Relaxed crystal structures

LiFe2NbO6 (R3), relaxed in r2SCAN+U:
{"group": "R3", "cell": {"a": 5.121, "c": 13.94}, "sites": [["Nb", "3a", 0, 0, 0], ["Li", "3a", 0, 0, 0.5103], ["Fe", "3a", 0, 0, 0.2866], ["Fe", "3a", 0, 0, 0.7951], ["O", "9b", 0.0138, 0.3474, 0.0554], ["O", "9b", -0.3872, -0.0301, 0.5608]]}

LiFe2NbO6 (R-3), relaxed in r2SCAN+U:
{"group": "R-3", "cell": {"a": 5.205, "c": 14.551}, "sites": [["Nb", "3a", 0, 0, 0], ["Li", "3b", 0, 0, 0.5], ["Fe", "6c", 0, 0, 0.31], ["O", "18f", -0.0152, 0.3102, 0.4033]]}

Pb2FeVO6 (Pm), relaxed in r2SCAN+U:
{"group": "Pm", "cell": {"a": 3.838, "b": 7.436, "c": 4.696, "beta": 88.39}, "sites": [["V", "1a", 0.03, 0, 0.1], ["O", "1a", -0.0077, 0, 0.4511], ["O", "1a", 0.473, 0, 0.0204], ["Fe", "1b", -0.0204, 0.5, 0.0979], ["O", "1b", -0.0369, 0.5, 0.4925], ["O", "1b", 0.4789, 0.5, -0.0168], ["O", "2c", -0.0316, 0.2317, -0.0199], ["Pb", "2c", 0.5112, 0.2664, 0.642]]}

Pb2FeVO6 (Amm2), relaxed in r2SCAN+U:
{"group": "Amm2", "cell": {"a": 7.587, "b": 5.714, "c": 5.877}, "sites": [["Pb", "4c", 0.2316, 0, 0], ["Fe", "2a", 0, 0, 0.4562], ["V", "2b", 0.5, 0, 0.4952], ["O", "4c", 0.2693, 0, 0.4062], ["O", "4d", 0, 0.2404, 0.1713], ["O", "4e", 0.5, 0.2345, 0.6688]]}

Pb2FeVO6 (Cm), relaxed in r2SCAN+U:
{"group": "Cm", "cell": {"a": 9.271, "b": 7.54, "c": 3.779, "beta": 88.96}, "sites": [["V", "2a", 0.05, 0, 0.03], ["O", "2a", 0.228, 0, 0.0048], ["O", "2a", 0.0079, 0, 0.494], ["Fe", "2a", 0.5611, 0, -0.0012], ["O", "2a", 0.7601, 0, -0.0075], ["O", "2a", 0.495, 0, 0.4991], ["O", "4b", 0.0008, 0.2339, -0.011], ["Pb", "4b", 0.3276, 0.2554, 0.5164]]}

ZnFe2GeO6 (R3), relaxed in r2SCAN+U:
{"group": "R3", "cell": {"a": 5.044, "c": 13.647}, "sites": [["Fe", "3a", 0, 0, 0], ["Fe", "3a", 0, 0, 0.5082], ["Ge", "3a", 0, 0, 0.3022], ["Zn", "3a", 0, 0, 0.7827], ["O", "9b", 0.0501, 0.3705, 0.0636], ["O", "9b", -0.3546, -0.0032, 0.5708]]}

FeScGa2O6 (R3), relaxed in r2SCAN+U:
{"group": "R3", "cell": {"a": 5.102, "c": 13.684}, "sites": [["Fe", "3a", 0, 0, 0], ["Sc", "3a", 0, 0, 0.5037], ["Ga", "3a", 0, 0, 0.2911], ["Ga", "3a", 0, 0, 0.7891], ["O", "9b", 0.0212, 0.3655, 0.0593], ["O", "9b", -0.3812, -0.0246, 0.5612]]}
